Relaxed surfaces of HfSnO4 (P2/c)

Miller indices refer to the conventional cell with roughly a = 4.8 Å, b = 5.7 Å, c = 5.3 Å, beta = 90.5°. A slab's termination, or an adsorbate's site, needn't be the most stable one. Unless it was free, the lattice is the bulk crystal's, which may come from another functional.

A (010) slab with H added as an adsorbate (HHf8O32Sn8, net moment 1 μB), relaxed in r2SCAN with the first 16 atoms held:
49
Lattice="-4.7277 5.2337 0 -4.9312 -5.2337 0 0 0 25.2407" pbc="T T F"
O -6.135 -2.447 6.268
O -8.417 -0.164 6.267
O -3.587 -0.164 6.268
O -6.034 2.787 6.268
Sn -7.226 1.312 6.813
Sn -2.395 1.312 6.813
Hf -4.861 -1.304 7.404
Hf -4.76 3.928 7.404
O -3.793 -2.97 7.947
O -5.929 0.361 7.946
O -1.1 0.36 7.947
O -3.691 2.263 7.946
O -5.977 -2.2 9.108
O -8.574 -0.411 9.107
O -3.745 -0.411 9.107
O -5.875 3.035 9.108
Hf -4.91 -3.92 9.548
Hf -4.811 1.308 9.551
Sn -7.284 -1.299 10.386
Sn -2.433 -1.307 10.376
O -3.588 -2.985 10.783
O -6.163 0.4 10.766
O -1.322 0.402 10.772
O -3.466 2.229 10.76
O -3.531 -0.379 11.941
O -6.215 -2.22 11.992
O -8.373 -0.378 11.973
O -6.106 3.03 11.986
Sn -7.248 1.327 12.373
Sn -2.392 1.309 12.35
Hf -4.848 -1.274 13.136
Hf -4.728 3.907 13.246
O -3.87 -3.039 13.64
O -5.933 0.401 13.572
O -3.68 2.193 13.603
O -1.111 0.444 13.67
O -3.779 -0.437 14.789
O -5.91 2.957 14.77
O -8.581 -0.41 14.878
O -5.992 -2.109 15.107
Hf -4.847 1.27 15.329
Hf -4.931 -4.014 15.359
H -5.346 -1.549 15.588
Sn -2.459 -1.353 15.939
Sn -7.528 -1.236 16.446
O -3.681 -2.81 16.468
O -1.265 0.104 16.502
O -6.013 0.198 16.483
O -3.616 2.241 16.494

A (010) slab with H added as an adsorbate (HHf8O32Sn8, net moment 1 μB), relaxed in r2SCAN with the first 16 atoms held:
49
Lattice="-4.7277 5.2337 0 -4.9312 -5.2337 0 0 0 25.2407" pbc="T T F"
O -6.135 -2.447 6.268
O -8.417 -0.164 6.267
O -3.587 -0.164 6.268
O -6.034 2.787 6.268
Sn -7.226 1.312 6.813
Sn -2.395 1.312 6.813
Hf -4.861 -1.304 7.404
Hf -4.76 3.928 7.404
O -3.793 -2.97 7.947
O -5.929 0.361 7.946
O -1.1 0.36 7.947
O -3.691 2.263 7.946
O -5.977 -2.2 9.108
O -8.574 -0.411 9.107
O -3.745 -0.411 9.107
O -5.875 3.035 9.108
Hf -4.91 -3.925 9.545
Hf -4.812 1.314 9.545
Sn -7.271 -1.301 10.388
Sn -2.45 -1.308 10.38
O -3.571 -3.007 10.759
O -6.146 0.393 10.773
O -1.329 0.399 10.761
O -3.472 2.237 10.774
O -6.195 -2.198 12.009
O -8.369 -0.397 11.968
O -3.518 -0.377 11.978
O -6.098 2.992 11.954
Sn -2.396 1.328 12.337
Sn -7.231 1.297 12.352
Hf -4.821 -1.278 13.238
Hf -4.785 3.892 13.206
O -3.791 -3.014 13.588
O -5.912 0.447 13.647
O -1.113 0.407 13.593
O -3.69 2.184 13.655
O -8.564 -0.382 14.747
O -5.927 -2.199 14.868
O -3.752 -0.395 14.926
O -5.889 3.034 14.86
Hf -4.962 -3.96 15.218
Hf -4.821 1.327 15.34
Sn -7.312 -1.311 15.936
Sn -2.373 -1.214 16.185
O -3.528 -3.149 16.507
O -6.222 0.255 16.505
O -1.173 0.379 16.493
O -3.56 2.455 16.495
H -7.53 1.461 16.748
